Relaxed point defects in CdZnTe2 (I-42d)

Each is one defect in a periodic cell, named by the atoms that it adds and removes. Nearby atoms may have rearranged, and its site needn't be the most stable one. Unless it was free, the lattice is the bulk crystal's, which may come from another functional.

One Te vacancy (Cd16Te31Zn16), relaxed in r2SCANh:
63
Lattice="-12.694 0 0 0 -12.694 0 6.347 6.347 12.5563" pbc="T T T"
Cd -6.3 -12.644 0.026
Zn -3.141 -3.111 0.013
Cd -0.066 -6.332 0.058
Cd 0.274 -12.118 0.57
Te -1.682 -1.494 1.527
Te -4.552 -11.102 1.566
Te -1.682 -8.016 1.605
Te -8.079 -7.938 1.579
Te -10.965 -4.755 1.566
Te -4.572 -4.755 1.566
Te -8.079 -1.572 1.552
Cd 0.274 -10.086 2.561
Cd -6.3 -9.56 3.105
Zn -3.141 -6.399 3.118
Cd -6.335 -3.203 3.137
Cd -0.066 -3.178 3.073
Zn -9.61 -6.389 3.164
Zn -3.141 -0.044 3.178
Zn -9.257 -0.323 3.474
Te 1.467 -7.995 4.49
Te -1.534 1.468 4.636
Te -4.779 -7.788 4.692
Te -7.972 -4.933 4.681
Te -1.585 -4.926 4.692
Te 1.518 -1.468 4.742
Te -4.795 -1.427 4.728
Te -7.935 1.487 4.755
Cd -3.142 -9.536 6.214
Zn 0.016 -6.461 6.165
Cd 3.088 -9.442 6.275
Zn -6.374 -6.353 6.264
Cd -3.179 -3.182 6.252
Cd 3.161 -3.202 6.294
Zn -6.327 0.039 6.347
Zn -0.058 0.064 6.293
Te -1.461 -7.933 7.836
Te -4.922 -4.766 7.822
Te 1.441 -4.845 7.8
Te -7.806 -1.579 7.848
Te -1.459 -1.584 7.839
Te -7.808 -7.923 7.852
Te 1.425 1.603 7.865
Te -4.906 1.683 7.887
Zn 0.02 -3.202 9.341
Cd -3.259 -6.415 9.412
Zn -6.405 -3.227 9.394
Cd -3.186 0.04 9.394
Cd 3.168 0.019 9.435
Zn -0.027 3.19 9.423
Cd 3.205 -6.321 9.474
Zn -6.331 3.298 9.522
Te -1.588 -4.65 10.933
Te -4.829 -1.695 10.946
Te 1.552 -1.736 10.959
Te -1.625 1.77 11.006
Te 4.762 1.764 10.995
Te 1.568 4.625 10.996
Te 4.813 -4.631 11.051
Te -4.88 4.832 11.197
Zn -2.91 -2.84 12.213
Zn 3.206 -3.119 12.509
Zn -3.263 3.226 12.524
Cd 0.012 0.04 12.551
